Relaxed structures: Al0.25Ga0.75P/Al0.0625Ga0.9375As0.25P0.75 on GaP(001)

Each layer is strained to the substrate's lattice, and an alloy is one quasirandom cell.

A superlattice of the two layers (Al9As7Ga39P41), relaxed in r2SCAN:
96
Lattice="7.6863 0 0 0 7.6863 0 0 0 32.9697" pbc="T T T"
Ga 3.86 0.041 0.708
Al 7.677 0.004 0.67
Ga 3.858 3.802 0.707
Ga 7.673 3.84 0.667
P 1.914 0.008 2.038
P 1.912 3.835 2.037
P 5.777 0.01 2.063
P 5.775 3.835 2.062
Al 1.914 1.922 3.409
Ga 5.775 1.923 3.43
Al 1.922 5.765 3.393
Ga 5.765 5.764 3.411
P 0.006 1.922 4.786
P 3.841 1.923 4.769
P 0.003 5.765 4.765
P 3.841 5.764 4.763
Ga 3.846 3.847 6.128
Ga 7.685 3.849 6.134
Ga 3.846 7.684 6.128
Ga 7.684 7.681 6.134
P 1.925 3.845 7.488
P 5.763 3.845 7.492
P 1.923 7.685 7.49
P 5.764 7.685 7.493
Al 1.921 1.923 8.846
Ga 1.922 5.763 8.847
Ga 5.764 1.923 8.851
Ga 5.764 5.763 8.852
P 0.001 1.921 10.21
P 3.841 1.922 10.208
P 0.002 5.766 10.21
P 3.842 5.765 10.207
Al 0.003 0 11.572
Ga 0.002 3.845 11.569
Ga 3.842 3.845 11.566
Ga 3.843 7.684 11.566
P 1.925 3.845 12.939
P 5.761 3.847 12.921
P 1.924 7.684 12.94
P 5.763 7.683 12.923
Al 1.927 1.922 14.299
Ga 5.755 1.923 14.273
Al 1.923 5.764 14.308
Ga 5.76 5.763 14.284
P 7.67 1.919 15.634
P 3.856 1.921 15.66
P 3.856 5.765 15.665
P 7.672 5.765 15.657
Ga 3.891 0.001 17.03
Al 7.635 0.01 17.008
Ga 3.889 3.843 17.022
Ga 7.644 3.829 17.002
As 1.909 0.013 18.424
P 5.774 0.011 18.433
As 1.915 3.834 18.426
P 5.775 3.833 18.411
Ga 5.766 1.934 19.808
Ga 5.805 5.753 19.765
Ga 1.922 1.922 19.896
Ga 1.875 5.767 19.856
P 3.867 1.933 21.214
P 7.663 1.931 21.214
As 3.865 5.754 21.21
P 7.658 5.755 21.212
Ga 3.894 0.042 22.593
Ga 7.634 0.001 22.556
Ga 3.851 3.802 22.632
Ga 7.676 3.841 22.597
As 1.913 0.005 23.974
P 5.772 0.007 23.978
P 1.915 3.835 23.975
P 5.77 3.836 23.975
Ga 5.77 1.925 25.335
Ga 5.764 5.761 25.325
Ga 1.915 1.964 25.39
Ga 1.923 5.719 25.38
P 3.864 1.929 26.719
P 7.664 1.928 26.716
P 3.865 5.757 26.718
P 7.665 5.755 26.716
Al 7.642 0.005 28.063
Ga 3.897 3.844 28.088
Ga 7.634 3.835 28.078
Ga 3.885 7.685 28.076
As 1.912 0.012 29.48
P 5.772 0.009 29.479
As 1.918 3.834 29.481
P 5.771 3.835 29.494
Ga 5.806 5.766 30.832
Ga 5.764 1.921 30.871
Ga 1.876 5.765 30.91
Ga 1.924 1.924 30.953
P 3.864 1.921 32.277
P 7.666 1.92 32.271
As 3.863 5.765 32.272
P 7.663 5.767 32.274
